Relaxed structures: Pm-3m Pd3Sn(111) on P63/mmc WSe2(0001)

1 cell of Pd3Sn(111) on 3 of WSe2(0001), with [1-10] along [1-100]; the film is strained by +1.2% and +1.2% in the plane and −0.9% along its normal. The learned potential PET-MAD placed the film on the substrate, for up to three pairs of terminations. DFT then relaxed up to 6 Å on each side of the interface, with the rest of the substrate held and the rest of the film rigid, and the same atoms of each slab alone.

The interface (15 Pd, 24 Se, 5 Sn and 12 W atoms), relaxed in r2SCAN+rVV10:
56
Lattice="0 5.7146 0 -4.949 -2.8573 0 0 0 48" pbc="T T F"
Se -4.942 0.946 6.55
Se -1.643 0.946 6.55
Se -3.293 3.803 6.55
W -4.945 -0.959 8.213
W -3.296 1.898 8.213
W -1.646 4.755 8.213
Se -4.945 0.945 9.874
Se -1.646 0.945 9.874
Se -3.295 3.802 9.874
Se -1.65 -0.952 13.19
Se -3.299 1.905 13.19
Se 0 1.905 13.19
W -3.299 -1.905 14.856
W -1.65 0.952 14.856
W 0 3.81 14.856
Se -1.65 -0.952 16.522
Se -3.299 1.905 16.522
Se 0 1.905 16.522
Se -3.299 -1.905 19.732
Se -1.65 0.952 19.732
Se 0 3.81 19.732
W -1.65 -0.952 21.398
W -3.299 1.905 21.398
W 0 1.905 21.398
Se -3.299 -1.905 23.064
Se -1.65 0.952 23.064
Se 0 3.81 23.064
Se -4.935 -0.939 26.331
Se -3.277 1.906 26.33
Se -1.643 4.764 26.331
W -4.934 0.969 27.996
W -1.626 0.953 27.998
W -3.294 3.81 27.996
Se -4.931 -0.915 29.673
Se -3.258 1.893 29.67
Se -1.664 4.752 29.671
Pd -4.939 -0.193 32.287
Pd -2.617 1.52 32.289
Pd -2.298 4.372 32.292
Sn -4.931 2.844 32.537
Sn -3.272 0.005 34.575
Pd -0.873 1.414 34.621
Pd -3.244 2.939 34.621
Pd -0.743 4.223 34.627
Pd -4.093 -1.416 36.885
Pd -1.618 0.012 36.885
Pd -4.093 1.441 36.885
Sn -1.618 2.87 36.885
Pd -2.453 -1.409 39.146
Pd -4.914 0.018 39.141
Pd -2.447 1.434 39.144
Sn -4.912 2.868 39.165
Sn -3.272 0.012 41.449
Pd -0.788 1.433 41.367
Pd -3.267 2.872 41.376
Pd -0.787 4.305 41.372

The strained slab of Pm-3m Pd3Sn(111) alone (15 Pd and 5 Sn atoms), relaxed in r2SCAN+rVV10:
20
Lattice="0 5.7146 0 -4.949 -2.8573 0 0 0 22.4" pbc="T T F"
Pd -4.908 -0.008 6.712
Pd -2.432 1.42 6.713
Sn -4.912 2.845 6.689
Pd -2.437 4.275 6.711
Sn -3.257 -0.005 8.924
Pd -0.779 1.425 8.946
Pd -3.259 2.855 8.946
Pd -0.785 4.28 8.945
Pd -4.083 -1.434 11.204
Pd -1.609 -0.005 11.204
Pd -4.083 1.423 11.204
Sn -1.609 2.852 11.204
Pd -4.904 0 13.46
Pd -2.437 1.417 13.463
Sn -4.903 2.85 13.483
Pd -2.443 4.287 13.465
Pd -0.779 1.415 15.686
Pd -3.258 2.855 15.695
Pd -0.777 4.287 15.691
Sn -3.263 -0.006 15.768
